Relaxed structures from a DFT study of a free-standing (-111) film of 5 cation layers cut from monoclinic (P21/c) Hf0.5Zr0.5O2; Hf and Zr in alternate planes, with 2 H2O taken up on each face per 44 Å² cell

They can include metastable forms, forms that only their symmetry keeps from distorting, and reference structures, such as a clean host or a free molecule. Many lattices were held, and may come from another functional. Learned potentials proposed many of the starting structures, and made any amorphous part.

A film (8 H, 10 Hf, 44 O and 10 Zr atoms), relaxed in r2SCAN+rVV10:
72
Lattice="6.7262 0 0 3.2387 6.5365 0 0 0 31.8" pbc="T T F"
H 1.564 0.77 7.025
H 5.035 0.197 7.237
O 4.822 1.139 7.318
H 3.812 1.181 7.258
O 2.22 1.206 7.575
H 8.38 3.471 7.816
O 8.445 4.324 8.275
O 5.544 3.604 8.837
O 0.138 0.077 8.995
Zr 3.619 4.495 9.368
Hf 5.372 1.573 9.483
O 3.418 2.453 9.503
Zr 2.057 0.897 9.647
O 7.252 6.49 9.642
Hf 7.034 4.501 9.96
O 7.324 2.326 10.254
O 5.127 5.438 10.536
O 2.284 4.608 10.853
O 5.157 1.836 11.507
O 2.347 1.148 11.909
O 6.844 4.266 12.085
Zr 7.097 2.045 12.41
O 0.184 0.011 12.6
Hf 5.356 5.68 12.691
O 4.068 4.083 12.92
Zr 8.833 4.991 12.868
Hf 3.856 2.068 13.095
O 7.321 6.41 13.434
O 1.881 2.989 13.644
O 5.788 2.193 13.991
O 5.145 6.025 14.689
O 9.091 5.255 15.073
O 3.614 1.853 15.244
Zr 7.1 6.179 15.578
O 6.918 4.139 15.722
Hf 2.124 3.248 15.849
Zr 5.6 2.588 16
O 7.553 1.677 16.103
Hf 3.856 6.191 16.27
O 4.089 3.997 16.604
O 5.372 0.577 16.794
O 5.79 6.315 17.145
O 1.912 3.6 17.853
O 5.859 2.842 18.226
O 3.622 5.976 18.409
Zr 3.861 3.763 18.762
O 3.679 1.736 18.916
Hf 5.621 0.842 18.975
Zr 2.368 0.156 19.152
O 7.554 5.805 19.211
Hf 7.35 3.787 19.444
O 0.862 1.583 19.767
O 5.392 4.684 19.96
O 2.537 3.997 20.339
O 5.424 1.166 20.985
O 2.6 0.381 21.319
O 7.107 3.514 21.591
Zr 0.68 1.323 21.906
Hf 5.663 4.924 22.189
O 4.305 3.359 22.285
O 3.734 5.866 22.258
Zr 2.343 4.253 22.383
Hf 4.101 1.325 22.465
O 7.55 5.766 22.869
O 2.191 2.212 23.027
O 5.923 1.518 23.588
H 5.964 2.396 24.009
O 5.533 4.519 24.231
H 3.939 4.594 24.608
O 2.931 4.66 24.584
H 9.468 5.604 24.687
H 6.197 4.952 24.775

A film (8 H, 10 Hf, 44 O and 10 Zr atoms), relaxed in r2SCAN+rVV10:
72
Lattice="6.7262 0 0 3.2387 6.5365 0 0 0 31.8" pbc="T T F"
H 5.063 4.533 7.008
H 2.816 1.065 7.119
O 4.267 5.065 7.144
H 4.592 6.04 7.166
O 1.988 0.856 7.559
H 8.245 3.526 7.744
O 8.352 4.302 8.306
O 5.58 3.494 8.866
O 6.764 0.146 9.137
Zr 3.612 4.5 9.248
O 3.382 2.442 9.384
Hf 5.336 1.559 9.642
O 7.213 6.513 9.594
Zr 2.003 0.898 9.659
Hf 7.031 4.499 9.973
O 7.335 2.345 10.352
O 5.11 5.415 10.499
O 8.997 4.64 10.826
O 5.136 1.844 11.575
O 2.361 1.14 11.931
O 6.836 4.277 12.114
Zr 7.118 2.059 12.459
O 0.185 0.025 12.61
Hf 5.353 5.678 12.696
Zr 8.84 5 12.839
O 4.056 4.086 12.925
Hf 3.834 2.072 13.157
O 7.329 6.417 13.453
O 1.882 2.996 13.667
O 5.778 2.209 14.025
O 5.149 6.022 14.694
O 9.094 5.257 15.087
O 3.606 1.855 15.28
Zr 7.109 6.174 15.589
O 6.919 4.142 15.754
Hf 2.122 3.262 15.879
Zr 5.601 2.589 16.03
O 7.556 1.68 16.118
Hf 3.861 6.193 16.281
O 4.09 4.002 16.627
O 5.376 0.578 16.811
O 5.794 6.317 17.158
O 1.915 3.605 17.878
O 5.863 2.846 18.248
O 3.626 5.981 18.425
Zr 3.865 3.769 18.783
O 3.683 1.741 18.929
Hf 5.625 0.844 18.993
Zr 2.372 0.162 19.164
O 7.558 5.809 19.229
Hf 7.352 3.792 19.466
O 0.867 1.588 19.783
O 5.395 4.69 19.979
O 2.541 4.003 20.359
O 5.429 1.174 21
O 2.606 0.388 21.334
O 7.111 3.52 21.61
Zr 0.686 1.329 21.92
Hf 5.667 4.932 22.205
O 4.31 3.366 22.303
O 3.739 5.873 22.273
Zr 2.347 4.26 22.402
Hf 4.106 1.331 22.481
O 7.554 5.773 22.887
O 2.196 2.218 23.044
O 5.929 1.524 23.601
H 5.97 2.402 24.022
O 5.539 4.525 24.247
H 3.948 4.601 24.622
O 2.94 4.669 24.598
H 9.477 5.612 24.702
H 6.203 4.958 24.792

A film (8 H, 10 Hf, 44 O and 10 Zr atoms), relaxed in r2SCAN+rVV10:
72
Lattice="6.7262 0 0 3.2387 6.5365 0 0 0 32.1" pbc="T T F"
H 3.197 5.263 7.02
O 3.98 4.876 7.423
H 4.877 5.958 7.571
H 6.427 6.501 7.668
O 2.284 0.212 7.888
H 8.122 3.683 7.934
O 8.278 4.367 8.59
O 5.565 3.502 9.202
O 6.805 0.217 9.377
Zr 3.626 4.465 9.458
O 3.345 2.39 9.554
Hf 5.343 1.568 9.934
Zr 2.011 0.881 10.016
O 7.246 6.521 10.009
Hf 7.021 4.498 10.291
O 7.341 2.351 10.662
O 5.092 5.412 10.798
O 9.008 4.614 11.095
O 5.124 1.894 11.864
O 2.356 1.141 12.205
O 6.832 4.28 12.424
Zr 7.105 2.068 12.76
O 0.176 0.034 12.882
Hf 5.346 5.676 12.987
Zr 8.842 5.002 13.102
O 4.052 4.096 13.239
Hf 3.829 2.075 13.45
O 7.324 6.428 13.734
O 1.881 2.994 13.95
O 5.768 2.208 14.32
O 5.143 6.043 14.98
O 9.088 5.266 15.372
O 3.6 1.864 15.574
Zr 7.106 6.183 15.875
O 6.91 4.15 16.036
Hf 2.115 3.273 16.165
Zr 5.594 2.599 16.325
O 7.55 1.69 16.407
Hf 3.854 6.203 16.567
O 4.084 4.013 16.915
O 5.371 0.585 17.1
O 5.789 6.324 17.445
O 1.908 3.613 18.164
O 5.856 2.852 18.537
O 3.62 5.989 18.712
Zr 3.858 3.778 19.072
O 3.676 1.748 19.22
Hf 5.619 0.85 19.283
Zr 2.366 0.169 19.451
O 7.551 5.816 19.517
Hf 7.346 3.798 19.755
O 0.861 1.594 20.073
O 5.389 4.696 20.266
O 2.534 4.011 20.647
O 5.423 1.173 21.291
O 2.598 0.392 21.623
O 7.105 3.523 21.899
Zr 0.679 1.332 22.212
Hf 5.66 4.935 22.494
O 4.302 3.368 22.588
O 3.732 5.876 22.566
Zr 2.341 4.262 22.692
Hf 4.099 1.334 22.77
O 7.546 5.776 23.178
O 2.19 2.221 23.337
O 5.922 1.528 23.891
H 5.962 2.406 24.311
O 5.532 4.524 24.537
H 3.94 4.602 24.912
O 2.932 4.67 24.888
H 9.471 5.614 24.991
H 6.197 4.956 25.08
